Relaxed structures: R-3c AlF3(11-20) on I-42d CdSnAs2(110)

3 cells of AlF3(11-20) on 2 of CdSnAs2(110), with [1-102] along [1-10]; the film is strained by +2.4% and −2.2% in the plane and +0.5% along its normal. The learned potential PET-MAD placed the film on the substrate, for up to three pairs of terminations. DFT then relaxed up to 6 Å on each side of the interface, with the rest of the substrate held and the rest of the film rigid, and the same atoms of each slab alone.

The interface (48 Al, 44 As, 22 Cd, 144 F and 22 Sn atoms), relaxed in r2SCAN+rVV10:
280
Lattice="5.0674 7.0182 0 -9.7201 7.0182 0 0 0 57.6" pbc="T T F"
As -4.935 6.305 7.213
As 2.459 6.305 7.213
As -0.15 2.714 7.482
As -2.477 9.732 7.482
Cd -5.174 3.846 8.068
Cd 2.219 3.846 8.068
Sn -2.75 7.201 8.072
Sn 4.644 7.2 8.072
Cd -5.932 6.981 9.601
Cd 1.462 6.981 9.601
Sn -1.194 3.55 9.731
Sn -3.52 10.568 9.731
As -8.466 6.177 9.763
As -1.072 6.177 9.763
As -5.974 9.634 9.803
As 1.42 9.633 9.803
Cd -0.014 0.013 11.949
As 0.027 2.658 11.901
Sn 2.511 3.5 11.93
As -4.835 6.132 11.903
As 2.559 6.132 11.903
Cd -2.34 7.031 11.949
As -2.299 9.677 11.901
Sn 0.185 10.518 11.93
Cd -1.163 3.509 14.081
As -8.494 6.157 14.1
As -1.1 6.157 14.1
Sn -6.023 7.018 14.081
Sn 1.371 7.018 14.081
As -5.983 9.634 14.061
As 1.411 9.634 14.061
Cd -3.489 10.527 14.081
Sn 0 0 16.245
Cd -4.86 3.509 16.245
Cd 2.534 3.509 16.245
As -4.797 6.157 16.225
As 2.597 6.157 16.225
Sn -2.326 7.018 16.245
As 0.041 2.616 16.264
As -2.286 9.634 16.264
As -3.634 2.648 18.428
Sn -1.163 3.509 18.409
As -1.123 6.125 18.389
Cd -6.023 7.018 18.409
Cd 1.371 7.018 18.409
As -5.96 9.666 18.428
Sn -3.489 10.527 18.409
As -3.449 13.143 18.389
Cd 0 0 20.573
As 0.063 2.648 20.553
Sn -4.86 3.509 20.573
Sn 2.534 3.509 20.573
As -4.82 6.125 20.592
As 2.574 6.125 20.592
Cd -2.326 7.018 20.573
As -2.263 9.666 20.553
Cd -1.163 3.509 22.737
Sn -6.023 7.018 22.737
Sn 1.371 7.018 22.737
As -5.983 9.634 22.718
As 1.411 9.634 22.718
Cd -3.489 10.527 22.737
As -8.494 6.157 22.756
As -1.1 6.157 22.756
Sn -2.408 7.021 24.843
Cd 0.059 10.61 24.761
As 0.078 2.607 24.912
As 2.625 6.178 24.901
Sn -9.665 7.009 24.92
Cd -7.158 10.544 24.877
As -4.898 6.219 24.965
As -2.386 9.648 25.01
As -3.653 2.722 26.878
As -1.101 6.067 26.864
Sn -1.185 3.453 27.045
Cd 1.292 7.135 26.99
As -8.509 6.193 27.136
As -5.942 9.624 27.06
Sn -3.482 10.604 27.244
Cd -5.958 6.99 27.393
Sn 2.085 3.728 28.679
Cd -2.496 7.138 28.735
Sn -4.823 3.878 28.84
Cd 4.551 6.909 29.02
As -0.208 2.599 29.319
As 2.013 6.184 29.306
As -2.009 9.706 29.279
As -4.805 6.263 29.724
F -8.173 6.059 30.3
F -6.68 10.024 30.444
F -3.685 2.882 30.527
F -1.407 6.167 30.637
F -4.234 10.184 31.215
F 4.131 5.913 31.321
F -7.531 8.072 31.537
F 2.622 8.033 31.57
F -2.727 8.062 31.629
Al -2.648 2.733 31.898
Al 2.54 6.231 31.876
Al -7.632 6.304 31.875
Al -2.547 6.314 31.883
Al -2.709 9.863 31.851
Al -7.259 9.746 32.033
F -2.615 4.505 32.072
F -2.291 11.604 32.209
F 2.199 4.458 32.278
F -1.154 2.588 32.842
F 0.951 6.533 32.782
F -1.08 9.561 32.76
F -3.999 6.458 32.893
F -8.958 6.592 32.98
F -5.892 9.408 32.997
F -6.428 6.588 33.211
F 1.267 2.468 33.322
F -1.522 6.504 33.309
F 1.377 9.534 33.283
F 3.28 6.548 33.516
F -3.4 9.59 33.529
F -5.117 4.524 33.932
F -0.091 4.526 33.942
F -4.951 11.539 33.974
Al -5.034 6.272 34.33
Al -0.05 6.281 34.286
Al -0.107 9.793 34.278
Al -0.18 2.787 34.353
Al -4.905 9.797 34.423
Al -4.927 13.288 34.392
F -0.082 8.038 34.666
F -0.249 1.038 34.763
F -4.941 8.014 34.796
F -1.646 3.102 35.326
F -3.578 5.945 35.346
F 1.375 5.988 35.328
F -6.43 10.089 35.344
F -1.529 10.091 35.322
F -3.441 12.983 35.357
F -4.104 3.031 35.757
F 0.832 3.08 35.804
F -6.065 5.981 35.768
F -1.101 6.015 35.772
F 3.857 5.963 35.886
F -4 10.124 35.907
F -7.466 8.037 36.358
F -2.548 8.039 36.355
F 2.403 8.037 36.359
Al -2.639 2.773 36.797
Al -7.499 6.282 36.795
Al -2.57 6.282 36.795
Al 2.359 6.282 36.795
Al -7.429 9.791 36.797
Al -2.5 9.791 36.797
F -2.605 4.527 37.245
F 2.324 4.527 37.245
F -2.467 11.546 37.245
F -1.156 2.442 37.747
F -5.947 9.46 37.747
F -1.018 9.461 37.747
F -8.981 6.613 37.75
F -4.052 6.613 37.75
F 0.877 6.613 37.75
F 1.309 2.44 38.253
F -6.515 6.611 38.251
F -1.586 6.611 38.251
F 3.343 6.611 38.251
F -3.482 9.458 38.253
F 1.447 9.458 38.253
F -5.07 4.528 38.757
F -0.14 4.528 38.757
F -4.931 11.546 38.757
Al -0.175 2.773 39.205
Al -5.034 6.282 39.207
Al -0.105 6.282 39.207
Al -4.965 9.792 39.205
Al -0.036 9.792 39.205
Al -4.896 13.3 39.207
F -0.21 1.018 39.656
F -5.001 8.037 39.656
F -0.071 8.037 39.656
F -1.656 3.104 40.16
F -3.551 5.951 40.158
F 1.378 5.951 40.158
F -6.447 10.122 40.16
F -1.518 10.122 40.16
F -3.413 12.97 40.158
F -4.12 3.102 40.662
F 0.809 3.102 40.662
F -6.016 5.949 40.663
F -1.087 5.949 40.663
F 3.842 5.949 40.663
F -3.981 10.12 40.662
F -7.465 8.037 41.167
F -2.536 8.037 41.167
F 2.393 8.037 41.167
Al -2.639 2.773 41.617
Al -7.499 6.282 41.616
Al -2.57 6.282 41.616
Al 2.359 6.282 41.616
Al -7.429 9.791 41.617
Al -2.5 9.791 41.617
F -2.605 4.527 42.066
F 2.324 4.527 42.066
F -2.467 11.546 42.066
F -1.156 2.442 42.568
F -8.981 6.613 42.571
F -4.052 6.613 42.571
F 0.877 6.613 42.571
F -5.947 9.46 42.568
F -1.018 9.461 42.568
F 1.309 2.44 43.073
F -6.515 6.611 43.072
F -1.586 6.611 43.072
F 3.343 6.611 43.072
F -3.482 9.458 43.073
F 1.447 9.458 43.073
F -5.07 4.528 43.578
F -0.14 4.528 43.578
F -4.931 11.546 43.578
Al -0.175 2.773 44.026
Al -5.034 6.282 44.028
Al -0.105 6.282 44.028
Al -4.965 9.792 44.026
Al -0.036 9.792 44.026
Al -4.896 13.3 44.028
F -0.21 1.018 44.477
F -5.001 8.037 44.477
F -0.071 8.037 44.477
F -1.659 3.082 45.002
F -3.542 5.974 44.988
F 1.387 5.974 44.988
F -6.45 10.101 45.002
F -1.521 10.101 45.002
F -3.404 12.992 44.988
F -4.138 3.075 45.512
F 0.791 3.075 45.512
F -6.001 5.974 45.51
F -1.072 5.974 45.51
F 3.857 5.974 45.51
F -4 10.094 45.512
F -7.459 8.04 46.06
F -2.53 8.04 46.06
F 2.399 8.04 46.06
Al -2.663 2.781 46.471
Al -7.477 6.278 46.465
Al -2.548 6.278 46.465
Al 2.381 6.278 46.465
Al -7.454 9.799 46.471
Al -2.525 9.799 46.471
F -2.618 4.529 46.867
F 2.312 4.529 46.867
F -2.479 11.547 46.867
F -1.214 2.456 47.445
F -8.952 6.612 47.397
F -4.022 6.612 47.397
F 0.907 6.612 47.397
F -6.005 9.475 47.445
F -1.075 9.475 47.445
F 1.323 2.519 48.009
F -6.547 6.537 48.005
F -1.617 6.537 48.005
F 3.312 6.537 48.005
F -3.468 9.537 48.009
F 1.462 9.537 48.009
F -5.105 4.53 48.297
F -0.176 4.53 48.297
F -4.967 11.548 48.297
Al -4.981 6.27 48.834
Al -0.052 6.27 48.834
Al -4.843 13.289 48.834
Al -0.216 2.786 48.862
Al -5.007 9.805 48.862
Al -0.078 9.805 48.862
F -0.237 1.013 49.232
F -5.028 8.032 49.232
F -0.099 8.032 49.232
F -4.148 5.879 50.203
F 0.781 5.879 50.203
F -4.01 12.897 50.203
F -0.774 3.208 50.349
F -5.565 10.226 50.349
F -0.636 10.226 50.349

The strained slab of R-3c AlF3(11-20) alone (48 Al and 144 F atoms), relaxed in r2SCAN+rVV10:
192
Lattice="5.0674 7.0182 0 -9.7201 7.0182 0 0 0 33.6" pbc="T T F"
F -3.518 3.198 7.012
F 1.493 3.208 6.98
F -6.729 5.86 6.973
F -1.7 5.868 7.017
F 3.302 5.887 7.064
F -3.466 10.201 7.066
F -7.476 8.042 7.993
F -2.543 8.044 7.987
F 2.376 8.042 7.985
Al -2.711 2.789 8.384
Al -7.473 6.276 8.379
Al -2.517 6.279 8.383
Al 2.419 6.282 8.392
Al -7.481 9.809 8.383
Al -2.585 9.805 8.395
F -2.616 4.534 8.931
F 2.304 4.539 8.932
F -2.467 11.546 8.936
F -1.145 2.536 9.206
F -9.031 6.534 9.21
F -4.087 6.53 9.201
F 0.842 6.528 9.207
F -5.922 9.558 9.213
F -1.008 9.56 9.209
F 1.256 2.453 9.803
F -6.487 6.612 9.797
F -1.562 6.622 9.817
F 3.355 6.636 9.836
F -3.523 9.454 9.838
F 1.398 9.469 9.817
F -5.074 4.534 10.356
F -0.153 4.536 10.351
F -4.942 11.555 10.363
Al -0.206 2.787 10.747
Al -5.024 6.284 10.744
Al -0.092 6.284 10.747
Al -0.072 9.803 10.75
Al -4.997 9.805 10.757
Al -4.889 13.305 10.754
F -0.221 1.029 11.164
F -5.014 8.043 11.161
F -0.088 8.042 11.165
F -1.681 3.082 11.705
F -3.55 5.984 11.703
F 1.379 5.979 11.705
F -6.475 10.108 11.705
F -1.546 10.108 11.704
F -3.411 13.003 11.704
F -4.142 3.084 12.226
F 0.789 3.084 12.224
F -6.025 5.984 12.218
F -1.089 5.993 12.225
F 3.843 5.988 12.234
F -4.009 10.107 12.237
F -7.481 8.046 12.741
F -2.549 8.046 12.735
F 2.379 8.045 12.738
Al -2.651 2.782 13.184
Al -7.511 6.291 13.183
Al -2.582 6.291 13.183
Al 2.347 6.291 13.183
Al -7.441 9.8 13.184
Al -2.512 9.8 13.184
F -2.617 4.536 13.633
F 2.312 4.536 13.633
F -2.479 11.554 13.633
F -1.168 2.451 14.135
F -8.993 6.622 14.138
F -4.064 6.622 14.138
F 0.865 6.622 14.138
F -5.959 9.469 14.135
F -1.03 9.469 14.135
F 1.296 2.449 14.64
F -6.527 6.62 14.639
F -1.598 6.62 14.639
F 3.331 6.62 14.639
F -3.494 9.467 14.64
F 1.435 9.467 14.64
F -5.082 4.537 15.145
F -0.153 4.537 15.145
F -4.943 11.555 15.145
Al -0.187 2.782 15.593
Al -5.046 6.291 15.595
Al -0.117 6.291 15.595
Al -4.978 9.8 15.593
Al -0.048 9.8 15.593
Al -4.908 13.309 15.595
F -0.222 1.027 16.044
F -5.013 8.045 16.044
F -0.084 8.045 16.044
F -1.668 3.113 16.548
F -3.564 5.96 16.545
F 1.366 5.96 16.545
F -6.459 10.131 16.548
F -1.53 10.131 16.548
F -3.425 12.979 16.545
F -4.132 3.111 17.05
F 0.797 3.111 17.05
F -3.993 10.129 17.05
F -6.028 5.958 17.051
F -1.099 5.958 17.051
F 3.83 5.958 17.051
F -7.477 8.046 17.555
F -2.548 8.046 17.555
F 2.381 8.046 17.555
Al -2.651 2.782 18.005
Al -7.511 6.291 18.003
Al -2.582 6.291 18.003
Al 2.347 6.291 18.003
Al -7.441 9.8 18.005
Al -2.512 9.8 18.005
F -2.617 4.536 18.454
F 2.312 4.536 18.454
F -2.479 11.554 18.454
F -1.168 2.451 18.956
F -8.993 6.622 18.959
F -4.064 6.622 18.959
F 0.865 6.622 18.959
F -5.959 9.469 18.956
F -1.03 9.469 18.956
F 1.296 2.449 19.461
F -6.527 6.62 19.46
F -1.598 6.62 19.46
F 3.331 6.62 19.46
F -3.494 9.467 19.461
F 1.435 9.467 19.461
F -5.082 4.537 19.965
F -0.153 4.537 19.965
F -4.943 11.555 19.965
Al -0.187 2.782 20.414
Al -5.046 6.291 20.416
Al -0.117 6.291 20.416
Al -4.978 9.8 20.414
Al -0.048 9.8 20.414
Al -4.908 13.309 20.416
F -0.222 1.027 20.865
F -5.013 8.045 20.865
F -0.084 8.045 20.865
F -1.671 3.091 21.39
F -3.554 5.983 21.376
F 1.375 5.983 21.376
F -6.462 10.109 21.39
F -1.533 10.109 21.39
F -3.416 13.001 21.376
F -4.15 3.084 21.899
F 0.779 3.084 21.899
F -6.013 5.983 21.898
F -1.084 5.983 21.898
F 3.845 5.983 21.898
F -4.012 10.102 21.899
F -7.471 8.049 22.447
F -2.542 8.049 22.447
F 2.387 8.049 22.447
Al -2.675 2.79 22.858
Al -7.489 6.287 22.853
Al -2.56 6.287 22.853
Al 2.369 6.287 22.853
Al -7.466 9.808 22.858
Al -2.537 9.808 22.858
F -2.63 4.538 23.255
F 2.299 4.538 23.255
F -2.491 11.556 23.255
F -1.226 2.465 23.833
F -8.964 6.62 23.785
F -4.034 6.62 23.785
F 0.895 6.62 23.785
F -6.017 9.483 23.833
F -1.087 9.483 23.833
F 1.311 2.528 24.397
F -6.559 6.546 24.392
F -1.629 6.545 24.392
F 3.3 6.546 24.392
F -3.48 9.546 24.397
F 1.45 9.546 24.397
F -5.117 4.538 24.684
F -0.188 4.538 24.684
F -4.979 11.557 24.684
Al -0.228 2.795 25.25
Al -4.994 6.279 25.222
Al -0.064 6.279 25.222
Al -5.019 9.813 25.25
Al -0.09 9.813 25.25
Al -4.855 13.297 25.222
F -0.249 1.022 25.62
F -5.04 8.04 25.62
F -0.111 8.04 25.62
F -4.16 5.888 26.59
F 0.769 5.888 26.59
F -4.022 12.906 26.59
F -0.786 3.217 26.737
F -5.577 10.235 26.737
F -0.648 10.235 26.737
